Relaxed structures: In0.5625Ga0.4375As0.0625P0.9375/In0.8125Ga0.1875As0.0625P0.9375 on Al0.75Ga0.25As(001)

Each layer is strained to the substrate's lattice, and an alloy is one quasirandom cell.

A superlattice of the two layers (As3Ga14In34P45), relaxed in r2SCAN:
96
Lattice="8.0073 0 0 0 8.0073 0 0 0 35.1105" pbc="T T T"
Ga 4.001 4.039 0.656
In 7.998 4.085 0.682
In 0.003 7.926 0.738
Ga 3.999 7.967 0.675
P 2.105 4.01 2.044
P 5.894 4.119 2.088
P 5.878 7.884 2.12
P 2.128 7.997 2.1
In 5.952 2.009 3.513
Ga 5.935 5.99 3.533
In 2.064 2.026 3.582
In 2.064 5.978 3.601
P 7.877 6.009 4.881
P 7.99 1.984 4.995
P 4.034 2.099 5.149
P 4.135 5.914 5.052
Ga 4.095 4.036 6.481
In 7.919 4.032 6.456
In 4.04 7.98 6.508
In 7.953 7.963 6.496
As 2.101 4.108 7.866
P 5.9 4.005 7.997
P 2.003 7.9 7.967
P 5.986 0.005 8.086
Ga 5.949 2.021 9.349
Ga 5.958 5.992 9.335
In 2.052 1.987 9.371
Ga 2.051 6.022 9.362
P 7.998 5.982 10.553
P 7.887 2.022 10.659
P 4.019 6.008 10.748
P 4.122 2.002 10.856
Ga 4.047 4.038 12.13
In 7.962 4.038 12.141
Ga 4.055 7.974 12.129
In 7.95 7.971 12.094
P 2.091 0.002 13.427
P 2.105 4.001 13.458
P 5.898 4.104 13.61
P 5.908 7.904 13.598
In 2.049 1.99 14.97
In 5.955 1.996 15.036
In 2.034 6.016 14.961
Ga 5.951 6.009 15.01
P 7.91 6.009 16.341
P 4.083 6.02 16.436
P 0.027 1.995 16.468
P 3.97 1.983 16.581
In 0 4.043 17.935
In 3.992 4.053 17.998
In 0.001 7.963 17.951
In 3.997 7.952 18.055
P 6.018 4.002 19.464
P 1.98 4.13 19.513
P 6.039 8.003 19.514
P 1.961 7.873 19.559
In 2.008 2.016 20.909
In 6.006 2.02 21.002
Ga 1.973 5.979 20.987
In 6.036 5.981 21.003
P 3.899 6.002 22.35
P 3.972 1.999 22.469
P 0.104 5.91 22.459
As 0.043 2.106 22.583
In 3.968 4.041 23.934
In 3.956 7.965 23.934
Ga 0.052 4.094 23.979
In 0.041 7.933 23.974
P 6.106 4.033 25.307
P 1.917 4.115 25.435
P 5.995 8.001 25.408
P 2.007 7.904 25.534
In 1.977 2.031 26.884
In 6.042 2.038 26.882
Ga 1.982 5.986 26.892
In 6.031 5.987 26.897
P 0.11 6 28.333
P 3.901 5.972 28.252
P 3.999 2.027 28.37
P 0.018 2.01 28.452
In 3.961 7.96 29.803
In 0.056 4.043 29.936
In 3.961 4.046 29.865
In 0.056 7.97 29.92
P 5.979 4.032 31.347
P 5.967 7.976 31.311
P 2.047 4.101 31.503
P 2.06 7.904 31.471
In 5.911 1.989 32.808
In 2.095 1.989 32.901
Ga 2.059 6.012 32.899
In 5.965 6.017 32.883
P 0.103 6.024 34.208
As 7.973 1.984 34.329
P 3.919 6.01 34.396
P 4.04 1.994 34.517
